Relaxed structures from a DFT study of interstitial H in a stack of monoclinic ZrO2(010) between TiN(001) electrodes

They can include metastable forms and reference structures, such as a clean host or a free molecule. Learned potentials proposed many of the starting structures, and made any amorphous part.

A periodic cell (HN60O112Ti60Zr56, net moment 0.6 μB), relaxed in r2SCAN:
289
Lattice="10.6607 0 0 3.6445 10.1684 0 0.1102 0.0105 29.9772" pbc="T T T"
Ti 3.175 0.573 0.047
Ti 5.581 2.367 0.031
N 5.866 4.406 0.044
Ti 3.798 4.835 0.044
N 12.361 5.235 0.043
Ti 10.271 5.706 0.008
Ti 6.185 6.492 0.047
Ti 4.477 8.955 0.028
N 7.61 1.886 0.077
Ti 7.902 3.994 0.082
Ti 12.658 7.272 0.075
N 10.622 7.787 0.06
Ti 8.559 8.142 0.078
N 6.493 8.623 0.055
Ti 10.91 9.937 0.108
Ti 1.211 0.891 1.994
Ti 9.974 3.705 1.992
Ti 5.207 0.17 2.113
N 3.186 0.574 2.102
N 9.659 1.415 2.072
N 5.524 2.29 2.115
Ti 3.463 2.717 2.103
N 1.376 3.105 2.061
N 7.92 3.986 2.107
Ti 5.854 4.388 2.147
N 3.775 4.82 2.11
Ti 12.366 5.252 2.128
N 10.3 5.699 2.117
N 6.164 6.51 2.117
Ti 4.1 6.938 2.134
N 12.692 7.346 2.133
Ti 10.627 7.745 2.137
N 8.555 8.209 2.132
Ti 6.476 8.631 2.132
N 4.416 9.028 2.098
Ti 13.004 9.426 2.058
Ti 7.559 1.887 2.164
Ti 8.227 6.094 2.156
N 10.94 9.907 2.151
H 10.366 1.934 2.643
N 5.214 0.159 4.221
Ti 3.131 0.586 4.21
N 1.061 0.995 4.185
Ti 5.532 2.276 4.229
N 3.452 2.694 4.199
Ti 1.358 3.106 4.224
N 9.974 3.534 4.22
Ti 7.941 3.956 4.244
N 5.846 4.387 4.239
Ti 3.763 4.804 4.222
N 12.364 5.232 4.239
N 8.234 6.085 4.236
Ti 6.162 6.503 4.235
N 4.092 6.933 4.217
Ti 12.677 7.37 4.235
Ti 8.559 8.211 4.239
N 6.478 8.631 4.228
Ti 4.393 9.077 4.218
N 12.999 9.469 4.242
Ti 10.955 9.893 4.248
N 7.596 1.849 4.252
Ti 10.306 5.652 4.253
N 10.616 7.78 4.259
Ti 9.63 1.384 4.403
Ti 5.199 0.16 6.311
N 3.142 0.575 6.325
Ti 1.09 1.011 6.331
Ti 7.572 1.829 6.343
Ti 3.46 2.683 6.289
N 1.39 3.117 6.327
N 7.912 3.957 6.336
N 3.78 4.814 6.308
N 10.3 5.659 6.349
Ti 8.234 6.08 6.318
N 6.164 6.513 6.32
Ti 4.091 6.942 6.296
N 12.685 7.354 6.343
N 8.54 8.202 6.34
Ti 6.48 8.622 6.326
N 4.412 9.057 6.33
N 9.663 1.42 6.395
N 5.523 2.271 6.362
Ti 9.977 3.561 6.41
Ti 5.847 4.397 6.356
Ti 12.378 5.235 6.378
Ti 10.604 7.776 6.396
Ti 13.007 9.453 6.403
N 10.922 9.89 6.352
N 5.204 0.151 8.408
Ti 3.151 0.607 8.441
N 1.076 1.028 8.44
Ti 9.665 1.418 8.407
Ti 5.482 2.216 8.446
N 3.462 2.69 8.388
Ti 1.465 3.065 8.382
Ti 7.876 3.937 8.384
Ti 3.822 4.813 8.354
Ti 10.231 5.658 8.398
N 8.238 6.064 8.397
Ti 6.164 6.541 8.38
N 4.102 6.949 8.373
Ti 12.776 7.383 8.398
Ti 8.475 8.229 8.392
Ti 4.477 9.047 8.387
Ti 10.856 9.936 8.393
N 7.567 1.811 8.496
N 5.852 4.388 8.479
N 12.391 5.259 8.506
N 10.594 7.772 8.52
N 6.477 8.629 8.52
N 9.967 3.54 8.597
N 13.032 9.481 8.585
O 3.05 0.473 10.418
O 3.868 4.811 10.421
O 6.218 6.534 10.422
O 1.361 3.236 10.475
O 7.821 3.702 10.547
O 4.494 9.092 10.469
O 11.037 9.771 10.474
O 5.58 2.39 10.611
O 12.612 7.45 10.644
O 8.437 8.204 10.576
O 9.483 1.461 10.68
Zr 5.86 4.564 10.693
Zr 2.006 5.328 10.692
O 10.46 5.612 10.673
Zr 10.356 7.766 10.684
Zr 9.817 3.616 10.798
Zr 13.244 9.477 10.845
Zr 6.437 8.495 11.005
Zr 7.21 1.516 11.266
Zr 1.798 1.487 11.524
O 10.798 3.068 12.65
O 0.539 0.364 12.711
O 5.475 4.732 12.738
O 12.305 9.932 12.723
O 6.034 0.506 12.774
O 2.418 5.29 12.784
O 5.354 7.579 12.769
O 10.578 7.629 12.781
O 6.814 9.781 12.753
O 8.313 5.18 12.857
O 2.82 2.369 12.989
O 7.975 2.452 13.009
Zr 9.721 1.424 13.693
Zr 4.157 6.118 13.714
Zr 4.412 1.185 13.757
Zr 9.437 6.346 13.934
Zr 1.477 3.853 14.098
Zr 6.949 4.111 14.052
Zr 10.842 9.309 14.074
Zr 5.492 9.103 14.181
O 4.976 2.881 14.716
O 3.789 7.922 14.748
O 9.059 8.143 14.746
O 10.83 5.343 15.045
O 10.326 2.813 15.092
O 8.654 0.367 15.235
O 5.459 5.377 15.229
O 3.344 0.291 15.27
O 2.832 5.265 15.265
O 0.673 0.247 15.356
O 5.99 0.331 15.382
O 8.112 5.409 15.376
O 2.255 2.839 15.617
O 11.8 8.018 15.559
O 7.492 2.948 15.695
O 6.485 8.005 15.659
Zr 4.034 3.872 16.272
Zr 13.568 9.076 16.256
Zr 9.257 3.884 16.41
Zr 8.256 9.109 16.368
Zr 11.97 6.278 16.707
Zr 2.002 1.143 16.801
Zr 7.338 1.191 16.807
Zr 6.601 6.271 16.782
O 2.975 7.34 17.398
O 3.83 2.195 17.458
O 8.314 7.362 17.45
O 9.079 2.234 17.57
O 10.513 4.913 17.729
O 5.167 4.866 17.791
O 4.228 9.917 17.848
O 2.503 4.865 17.9
O 12.234 9.946 17.905
O 6.89 9.954 17.934
O 9.565 9.951 17.881
O 7.836 4.883 17.96
O 1.101 2.254 18.219
O 10.995 7.331 18.243
O 6.444 2.267 18.278
O 5.639 7.306 18.293
Zr 3.89 6.235 18.901
Zr 9.258 6.266 18.928
Zr 10.051 1.123 18.976
Zr 4.727 1.179 18.99
Zr 6.524 4.005 19.393
Zr 11.871 3.981 19.355
Zr 5.645 9.045 19.391
Zr 10.975 9.072 19.397
O 4.764 2.935 20.055
O 10.114 2.893 20.057
O 3.881 7.975 20.064
O 9.236 7.985 20.097
O 2.614 5.394 20.434
O 10.623 5.366 20.425
O 0.805 0.273 20.486
O 3.467 0.27 20.498
O 6.127 0.289 20.528
O 8.783 0.268 20.512
O 5.28 5.389 20.498
O 7.961 5.391 20.459
O 2.131 2.894 20.805
O 7.402 2.906 20.878
O 6.593 8.009 20.897
O 11.857 7.997 20.904
Zr 9.174 3.935 21.5
Zr 3.842 3.994 21.519
Zr 13.642 9.005 21.535
Zr 8.33 9.041 21.58
Zr 2.09 1.148 21.984
Zr 11.866 6.227 21.977
Zr 6.573 6.266 22.001
Zr 7.362 1.228 22.092
O 3.801 2.296 22.647
O 9.098 2.261 22.702
O 2.849 7.348 22.717
O 8.27 7.362 22.823
O 10.48 4.793 22.927
O 4.212 9.927 22.981
O 9.507 10.069 23.019
O 2.466 4.818 23.088
O 5.141 4.842 23.058
O 7.775 4.848 23.1
O 1.028 2.267 23.308
O 5.468 7.358 23.318
O 6.865 10.108 23.366
O 10.879 7.272 23.474
O 12.129 10.088 23.468
O 6.43 2.343 23.565
Zr 10.15 1.181 24.148
Zr 9.269 5.963 24.12
Zr 3.836 6.211 24.147
Zr 4.703 1.43 24.265
Zr 10.595 9.022 24.531
Zr 12.057 3.797 24.625
Zr 5.52 8.962 24.584
Zr 6.389 4.215 24.7
O 2.779 2.601 25.465
O 10.252 2.649 25.511
O 10.654 5.012 25.543
O 4.01 7.792 25.49
O 5.636 0.082 25.614
O 0.852 0.295 25.587
O 5.191 5.549 25.614
O 2.403 5.643 25.601
O 9.636 7.403 25.647
O 5.199 2.884 25.657
O 7.957 5.228 25.68
O 6.901 8.273 25.803
O 11.96 8.681 25.962
Zr 11.52 6.65 26.521
Zr 7.843 6.987 26.915
Zr 3.792 2.988 27.31
Zr 4.323 6.75 27.288
Zr 10.173 3.647 27.399
Zr 1.313 0.836 27.597
Zr 5.438 0.181 27.721
O 3.355 0.834 27.724
O 9.908 1.336 27.831
O 1.497 3.005 27.814
Zr 12.9 9.44 27.763
O 10.366 5.672 27.91
O 12.936 7.288 27.919
O 4.394 9.003 27.91
O 5.556 2.221 28.027
O 3.872 4.864 27.951
O 6.206 6.577 27.98
O 8.712 8.349 28.04
O 11.033 10.067 28.028
N 1.214 0.973 29.844
N 10.082 3.577 29.783
Ti 9.722 1.487 29.942
N 3.569 2.746 29.909
N 4.213 6.922 29.925
N 13.092 9.474 29.91
N 5.338 0.177 29.964
Ti 1.497 3.214 29.971
N 8.336 6.11 29.971

A periodic cell (HN60O112Ti60Zr56, net moment 0.7 μB), relaxed in r2SCAN:
289
Lattice="10.6607 0 0 3.6445 10.1684 0 0.1102 0.0105 29.9772" pbc="T T T"
Ti 9.622 1.462 0.017
Ti 5.583 2.366 0.03
N 5.875 4.404 0.045
Ti 3.803 4.831 0.046
N 12.358 5.239 0.032
Ti 10.272 5.709 0.021
Ti 6.191 6.485 0.049
Ti 4.48 8.96 0.036
Ti 3.176 0.588 0.067
N 7.603 1.886 0.066
Ti 7.907 3.986 0.095
Ti 12.652 7.254 0.078
N 10.623 7.772 0.06
Ti 8.559 8.134 0.076
N 6.487 8.627 0.055
Ti 10.895 9.935 0.098
Ti 1.074 0.996 2
Ti 10.001 3.532 2.048
Ti 5.232 0.16 2.088
N 3.159 0.58 2.092
N 9.678 1.438 2.1
Ti 7.623 1.856 2.147
N 5.534 2.284 2.109
Ti 3.444 2.716 2.12
N 1.393 3.131 2.076
N 7.93 3.974 2.105
Ti 5.844 4.388 2.147
N 3.777 4.824 2.108
Ti 12.364 5.243 2.11
N 10.301 5.664 2.109
Ti 8.238 6.1 2.15
N 6.167 6.511 2.112
Ti 4.1 6.939 2.125
N 12.695 7.364 2.12
Ti 10.636 7.774 2.138
N 8.558 8.208 2.127
Ti 6.478 8.633 2.123
N 4.419 9.05 2.099
Ti 13.016 9.502 2.07
N 10.945 9.902 2.142
N 5.259 0.142 4.212
Ti 3.296 0.479 4.159
N 1.056 0.982 4.168
Ti 9.631 1.449 4.222
N 7.599 1.859 4.241
Ti 5.55 2.288 4.223
N 3.446 2.689 4.193
Ti 1.351 3.321 4.181
N 9.978 3.563 4.226
Ti 7.938 3.965 4.235
N 5.853 4.394 4.237
Ti 3.793 4.838 4.215
N 12.369 5.288 4.24
Ti 10.291 5.665 4.242
N 8.233 6.086 4.234
Ti 6.175 6.514 4.229
N 4.101 6.932 4.215
Ti 12.678 7.349 4.227
Ti 8.561 8.193 4.23
N 6.492 8.612 4.223
Ti 4.403 9.01 4.216
N 13.012 9.486 4.233
Ti 10.94 9.9 4.24
N 10.621 7.784 4.252
H 1.784 1.52 4.683
Ti 5.21 0.17 6.323
N 3.138 0.569 6.316
Ti 7.606 1.826 6.338
Ti 3.439 2.661 6.273
N 1.382 3.124 6.319
N 7.915 3.956 6.33
Ti 5.84 4.383 6.347
N 3.777 4.817 6.306
N 10.302 5.663 6.348
Ti 8.24 6.078 6.319
N 6.163 6.516 6.32
Ti 4.089 6.966 6.301
N 12.69 7.368 6.343
N 8.546 8.207 6.341
Ti 6.483 8.644 6.326
N 4.413 9.056 6.332
N 10.934 9.899 6.347
Ti 1.033 0.986 6.439
N 9.662 1.431 6.355
N 5.526 2.267 6.351
Ti 9.988 3.542 6.416
Ti 12.376 5.245 6.394
Ti 10.618 7.784 6.389
Ti 13.017 9.488 6.392
Ti 3.823 4.817 8.35
N 5.205 0.151 8.413
Ti 3.166 0.601 8.442
Ti 9.647 1.43 8.429
Ti 5.482 2.224 8.435
N 3.463 2.692 8.376
Ti 1.469 3.078 8.386
Ti 7.874 3.934 8.379
Ti 10.229 5.662 8.398
N 8.235 6.068 8.393
Ti 6.168 6.541 8.379
N 4.105 6.943 8.374
Ti 12.768 7.388 8.397
Ti 8.479 8.23 8.392
Ti 4.476 9.036 8.395
Ti 10.856 9.938 8.389
N 1.068 1.034 8.471
N 7.568 1.817 8.488
N 5.854 4.392 8.474
N 12.39 5.264 8.508
N 10.593 7.775 8.519
N 6.481 8.625 8.519
N 9.963 3.55 8.592
N 13.028 9.483 8.578
O 3.058 0.465 10.423
O 3.866 4.807 10.418
O 6.22 6.53 10.421
O 1.358 3.245 10.478
O 7.817 3.702 10.545
O 4.496 9.083 10.474
O 11.037 9.775 10.472
O 5.578 2.391 10.609
O 12.611 7.453 10.643
O 8.439 8.202 10.573
O 9.477 1.466 10.681
Zr 5.857 4.561 10.692
Zr 2.006 5.333 10.691
O 10.46 5.619 10.676
Zr 10.359 7.77 10.685
Zr 9.813 3.623 10.793
Zr 13.245 9.482 10.836
Zr 6.439 8.491 11.01
Zr 7.206 1.518 11.267
Zr 1.796 1.489 11.506
O 0.543 0.371 12.705
O 10.79 3.077 12.651
O 5.475 4.732 12.737
O 12.307 9.933 12.723
O 6.032 0.506 12.773
O 2.419 5.29 12.783
O 5.355 7.576 12.771
O 10.577 7.631 12.781
O 6.823 9.767 12.758
O 8.311 5.181 12.857
O 2.816 2.363 12.981
O 7.97 2.452 13.012
Zr 9.722 1.426 13.688
Zr 4.157 6.118 13.714
Zr 4.408 1.184 13.752
Zr 9.438 6.345 13.932
Zr 6.949 4.11 14.05
Zr 1.477 3.851 14.092
Zr 10.844 9.312 14.073
Zr 5.493 9.102 14.181
O 4.972 2.88 14.713
O 3.79 7.921 14.748
O 9.062 8.141 14.749
O 10.83 5.342 15.045
O 10.326 2.81 15.093
O 8.654 0.368 15.235
O 5.459 5.376 15.229
O 3.344 0.292 15.271
O 2.832 5.265 15.266
O 0.674 0.246 15.354
O 5.991 0.331 15.382
O 8.112 5.409 15.376
O 2.255 2.839 15.614
O 11.801 8.017 15.558
O 7.49 2.949 15.696
O 6.486 8.005 15.659
Zr 4.034 3.871 16.269
Zr 13.567 9.076 16.254
Zr 9.258 3.884 16.408
Zr 8.256 9.11 16.367
Zr 11.969 6.277 16.705
Zr 2.001 1.144 16.799
Zr 7.337 1.192 16.806
Zr 6.601 6.27 16.781
O 2.974 7.341 17.398
O 3.829 2.195 17.458
O 8.312 7.363 17.452
O 9.079 2.235 17.57
O 10.512 4.913 17.729
O 5.166 4.866 17.79
O 4.227 9.918 17.847
O 2.501 4.866 17.9
O 12.233 9.947 17.905
O 6.889 9.955 17.935
O 9.564 9.951 17.881
O 7.835 4.883 17.96
O 1.101 2.255 18.22
O 10.993 7.332 18.241
O 6.443 2.268 18.278
O 5.638 7.306 18.293
Zr 3.889 6.235 18.9
Zr 9.256 6.266 18.927
Zr 10.051 1.124 18.975
Zr 4.725 1.18 18.989
Zr 6.522 4.006 19.393
Zr 11.869 3.982 19.355
Zr 5.644 9.045 19.39
Zr 10.974 9.072 19.395
O 4.762 2.936 20.055
O 10.112 2.894 20.057
O 3.881 7.975 20.064
O 9.235 7.985 20.098
O 2.613 5.395 20.434
O 10.621 5.367 20.426
O 0.805 0.274 20.486
O 3.466 0.27 20.499
O 6.126 0.289 20.527
O 8.782 0.269 20.512
O 5.279 5.389 20.499
O 7.959 5.393 20.459
O 2.129 2.895 20.806
O 7.401 2.907 20.877
O 6.591 8.009 20.898
O 11.858 7.996 20.902
Zr 9.172 3.936 21.499
Zr 3.841 3.995 21.52
Zr 13.642 9.005 21.535
Zr 8.329 9.04 21.58
Zr 2.089 1.15 21.985
Zr 11.864 6.228 21.977
Zr 6.569 6.268 22.003
Zr 7.361 1.228 22.091
O 3.8 2.296 22.647
O 9.097 2.261 22.699
O 2.846 7.351 22.72
O 8.265 7.362 22.825
O 10.479 4.793 22.929
O 4.211 9.928 22.982
O 9.506 10.068 23.019
O 2.465 4.82 23.09
O 5.138 4.845 23.06
O 7.773 4.848 23.099
O 1.027 2.268 23.31
O 5.465 7.36 23.322
O 6.863 10.11 23.368
O 10.872 7.275 23.468
O 12.127 10.089 23.468
O 6.43 2.344 23.563
Zr 10.147 1.183 24.147
Zr 9.267 5.964 24.121
Zr 3.833 6.213 24.152
Zr 4.704 1.427 24.262
Zr 10.596 9.021 24.532
Zr 12.051 3.802 24.624
Zr 5.513 8.967 24.586
Zr 6.384 4.215 24.699
O 2.773 2.612 25.465
O 10.239 2.65 25.509
O 10.648 5.012 25.548
O 4.011 7.794 25.496
O 5.637 0.081 25.613
O 0.842 0.297 25.591
O 5.185 5.546 25.617
O 2.394 5.651 25.604
O 9.637 7.401 25.649
O 5.196 2.881 25.653
O 7.951 5.234 25.677
O 6.9 8.286 25.804
O 11.962 8.68 25.962
Zr 11.512 6.648 26.534
Zr 7.835 6.993 26.91
Zr 3.788 2.99 27.308
Zr 4.318 6.754 27.298
Zr 10.167 3.635 27.396
Zr 1.31 0.838 27.607
Zr 5.43 0.181 27.719
O 3.35 0.839 27.716
O 9.902 1.337 27.835
O 1.492 3.009 27.816
Zr 12.899 9.452 27.756
O 10.368 5.656 27.921
O 12.933 7.298 27.925
O 4.39 9.008 27.915
O 5.551 2.221 28.024
O 3.869 4.866 27.953
O 6.204 6.579 27.981
O 8.715 8.345 28.037
O 11.029 10.063 28.025
N 1.214 0.978 29.845
N 10.085 3.565 29.814
N 3.571 2.745 29.913
N 4.216 6.926 29.925
N 13.086 9.471 29.906
N 5.328 0.178 29.956
Ti 1.502 3.217 29.972
N 8.339 6.098 29.973
